Relaxed structures: Ti2Ru3Ga

In Ti2Ru3Ga, one Ga atom in 6 was replaced by Ge or In. All runs used one cell of 36 atoms, in which the atoms and the lattice relaxed.

Ti2Ru3Ga (P-3m1), relaxed in PBEsol:
{"group": "P-3m1", "cell": {"a": 4.283, "c": 10.449}, "sites": [["Ga", "2d", "1/3", "2/3", 0.6667], ["Ru", "2c", 0, 0, 0.2465], ["Ru", "2d", "1/3", "2/3", 0.4183], ["Ru", "2d", "1/3", "2/3", 0.9177], ["Ti", "1a", 0, 0, 0], ["Ti", "1b", 0, 0, 0.5], ["Ti", "2d", "1/3", "2/3", 0.1756]]}

Ti2Ru3Ga (P-3m1), relaxed in r2SCAN+SOC:
{"group": "P-3m1", "cell": {"a": 4.307, "c": 10.506}, "sites": [["Ga", "2d", "1/3", "2/3", 0.3335], ["Ru", "2c", 0, 0, 0.2468], ["Ru", "2d", "1/3", "2/3", 0.0825], ["Ru", "2d", "1/3", "2/3", 0.5817], ["Ti", "1a", 0, 0, 0], ["Ti", "1b", 0, 0, 0.5], ["Ti", "2d", "1/3", "2/3", 0.824]]}

Ti2Ru3Ga (P-3m1), relaxed in HSE06:
{"group": "P-3m1", "cell": {"a": 4.294, "c": 10.457}, "sites": [["Ga", "2d", "1/3", "2/3", 0.6667], ["Ru", "2c", 0, 0, 0.2462], ["Ru", "2d", "1/3", "2/3", 0.418], ["Ru", "2d", "1/3", "2/3", 0.9179], ["Ti", "1a", 0, 0, 0], ["Ti", "1b", 0, 0, 0.5], ["Ti", "2d", "1/3", "2/3", 0.1759]]}

Ge substituting for Ga in Ti2Ru3Ga (P-3m1), 1 in 6, relaxed in r2SCAN:
{"group": "P31m", "cell": {"a": 7.459, "c": 10.499}, "sites": [["Ga", "2b", "1/3", "2/3", 0.6666], ["Ga", "3c", 0, 0.6667, 0.3334], ["Ge", "1a", 0, 0, 0.6666], ["Ru", "1a", 0, 0, 0.4196], ["Ru", "1a", 0, 0, 0.9159], ["Ru", "2b", "1/3", "2/3", 0.4187], ["Ru", "2b", "1/3", "2/3", 0.9171], ["Ru", "3c", 0, 0.332, 0.7528], ["Ru", "3c", 0, 0.3333, 0.2466], ["Ru", "3c", 0, 0.6669, 0.0823], ["Ru", "3c", 0, 0.6681, 0.5822], ["Ti", "1a", 0, 0, 0.1761], ["Ti", "2b", "1/3", "2/3", 0.1759], ["Ti", "3c", 0, 0.3333, 0.0004], ["Ti", "3c", 0, 0.3343, 0.4993], ["Ti", "3c", 0, 0.6658, 0.8247]]}

Ge substituting for Ga in Ti2Ru3Ga (P-3m1), 1 in 6, relaxed in PBEsol:
{"group": "P31m", "cell": {"a": 7.418, "c": 10.448}, "sites": [["Ga", "2b", "1/3", "2/3", 0.3334], ["Ga", "3c", 0, 0.3333, 0.6666], ["Ge", "1a", 0, 0, 0.3333], ["Ru", "1a", 0, 0, 0.0837], ["Ru", "1a", 0, 0, 0.5804], ["Ru", "2b", "1/3", "2/3", 0.0825], ["Ru", "2b", "1/3", "2/3", 0.5814], ["Ru", "3c", 0, 0.3318, 0.4177], ["Ru", "3c", 0, 0.3331, 0.918], ["Ru", "3c", 0, 0.6667, 0.7536], ["Ru", "3c", 0, 0.6681, 0.247], ["Ti", "1a", 0, 0, 0.8243], ["Ti", "2b", "1/3", "2/3", 0.8246], ["Ti", "3c", 0, 0.3344, 0.1748], ["Ti", "3c", 0, 0.6656, 0.5008], ["Ti", "3c", 0, 0.6668, 0.9996]]}

Ge substituting for Ga in Ti2Ru3Ga (P-3m1), 1 in 6, relaxed in r2SCAN+SOC:
{"group": "P31m", "cell": {"a": 7.459, "c": 10.502}, "sites": [["Ga", "2b", "1/3", "2/3", 0.6665], ["Ga", "3c", 0, 0.3333, 0.3335], ["Ge", "1a", 0, 0, 0.6665], ["Ru", "1a", 0, 0, 0.4195], ["Ru", "1a", 0, 0, 0.916], ["Ru", "2b", "1/3", "2/3", 0.4186], ["Ru", "2b", "1/3", "2/3", 0.9172], ["Ru", "3c", 0, 0.3319, 0.5823], ["Ru", "3c", 0, 0.3331, 0.0822], ["Ru", "3c", 0, 0.6668, 0.2467], ["Ru", "3c", 0, 0.668, 0.7527], ["Ti", "1a", 0, 0, 0.176], ["Ti", "2b", "1/3", "2/3", 0.1758], ["Ti", "3c", 0, 0.3342, 0.8248], ["Ti", "3c", 0, 0.6657, 0.4993], ["Ti", "3c", 0, 0.6666, 0.0004]]}

Ge substituting for Ga in Ti2Ru3Ga (P-3m1), 1 in 6, relaxed in HSE06:
{"group": "P31m", "cell": {"a": 7.438, "c": 10.447}, "sites": [["Ga", "2b", "1/3", "2/3", 0.3332], ["Ga", "3c", 0, 0.6667, 0.6668], ["Ge", "1a", 0, 0, 0.3331], ["Ru", "1a", 0, 0, 0.0839], ["Ru", "1a", 0, 0, 0.5804], ["Ru", "2b", "1/3", "2/3", 0.0826], ["Ru", "2b", "1/3", "2/3", 0.5815], ["Ru", "3c", 0, 0.3317, 0.2468], ["Ru", "3c", 0, 0.3332, 0.7539], ["Ru", "3c", 0, 0.6669, 0.9182], ["Ru", "3c", 0, 0.6683, 0.4175], ["Ti", "1a", 0, 0, 0.8241], ["Ti", "2b", "1/3", "2/3", 0.8243], ["Ti", "3c", 0, 0.3334, 0.9996], ["Ti", "3c", 0, 0.3342, 0.5007], ["Ti", "3c", 0, 0.6659, 0.1751]]}

In substituting for Ga in Ti2Ru3Ga (P-3m1), 1 in 6, relaxed in r2SCAN:
{"group": "P31m", "cell": {"a": 7.488, "c": 10.548}, "sites": [["Ga", "2b", "1/3", "2/3", 0.3329], ["Ga", "3c", 0, 0.3339, 0.6674], ["In", "1a", 0, 0, 0.3345], ["Ru", "1a", 0, 0, 0.077], ["Ru", "1a", 0, 0, 0.5888], ["Ru", "2b", "1/3", "2/3", 0.0807], ["Ru", "2b", "1/3", "2/3", 0.5824], ["Ru", "3c", 0, 0.3337, 0.9165], ["Ru", "3c", 0, 0.3407, 0.4205], ["Ru", "3c", 0, 0.6607, 0.2441], ["Ru", "3c", 0, 0.6665, 0.7539], ["Ti", "1a", 0, 0, 0.8254], ["Ti", "2b", "1/3", "2/3", 0.8237], ["Ti", "3c", 0, 0.3347, 0.174], ["Ti", "3c", 0, 0.6659, 0.5029], ["Ti", "3c", 0, 0.6662, 0.999]]}

In substituting for Ga in Ti2Ru3Ga (P-3m1), 1 in 6, relaxed in PBEsol:
{"group": "P31m", "cell": {"a": 7.447, "c": 10.493}, "sites": [["Ga", "2b", "1/3", "2/3", 0.6672], ["Ga", "3c", 0, 0.334, 0.3325], ["In", "1a", 0, 0, 0.6656], ["Ru", "1a", 0, 0, 0.4111], ["Ru", "1a", 0, 0, 0.9233], ["Ru", "2b", "1/3", "2/3", 0.4177], ["Ru", "2b", "1/3", "2/3", 0.9194], ["Ru", "3c", 0, 0.3337, 0.0831], ["Ru", "3c", 0, 0.3409, 0.5795], ["Ru", "3c", 0, 0.6605, 0.7561], ["Ru", "3c", 0, 0.6666, 0.2459], ["Ti", "1a", 0, 0, 0.1739], ["Ti", "2b", "1/3", "2/3", 0.1758], ["Ti", "3c", 0, 0.3342, 0.8263], ["Ti", "3c", 0, 0.6659, 0.001], ["Ti", "3c", 0, 0.6663, 0.4974]]}

In substituting for Ga in Ti2Ru3Ga (P-3m1), 1 in 6, relaxed in r2SCAN+SOC:
{"group": "P31m", "cell": {"a": 7.488, "c": 10.55}, "sites": [["Ga", "2b", "1/3", "2/3", 0.333], ["Ga", "3c", 0, 0.6661, 0.6673], ["In", "1a", 0, 0, 0.3345], ["Ru", "1a", 0, 0, 0.077], ["Ru", "1a", 0, 0, 0.5888], ["Ru", "2b", "1/3", "2/3", 0.0808], ["Ru", "2b", "1/3", "2/3", 0.5826], ["Ru", "3c", 0, 0.3335, 0.7538], ["Ru", "3c", 0, 0.3393, 0.2442], ["Ru", "3c", 0, 0.6594, 0.4204], ["Ru", "3c", 0, 0.6663, 0.9166], ["Ti", "1a", 0, 0, 0.8255], ["Ti", "2b", "1/3", "2/3", 0.8238], ["Ti", "3c", 0, 0.3338, 0.999], ["Ti", "3c", 0, 0.3342, 0.5028], ["Ti", "3c", 0, 0.6654, 0.1739]]}

In substituting for Ga in Ti2Ru3Ga (P-3m1), 1 in 6, relaxed in HSE06:
{"group": "P31m", "cell": {"a": 7.466, "c": 10.499}, "sites": [["Ga", "2b", "1/3", "2/3", 0.6673], ["Ga", "3c", 0, 0.3339, 0.3325], ["In", "1a", 0, 0, 0.6658], ["Ru", "1a", 0, 0, 0.4112], ["Ru", "1a", 0, 0, 0.9233], ["Ru", "2b", "1/3", "2/3", 0.4172], ["Ru", "2b", "1/3", "2/3", 0.9198], ["Ru", "3c", 0, 0.3337, 0.0832], ["Ru", "3c", 0, 0.3403, 0.5798], ["Ru", "3c", 0, 0.6611, 0.7564], ["Ru", "3c", 0, 0.6666, 0.2455], ["Ti", "1a", 0, 0, 0.1746], ["Ti", "2b", "1/3", "2/3", 0.1761], ["Ti", "3c", 0, 0.3349, 0.8263], ["Ti", "3c", 0, 0.6655, 0.4967], ["Ti", "3c", 0, 0.6663, 0.001]]}
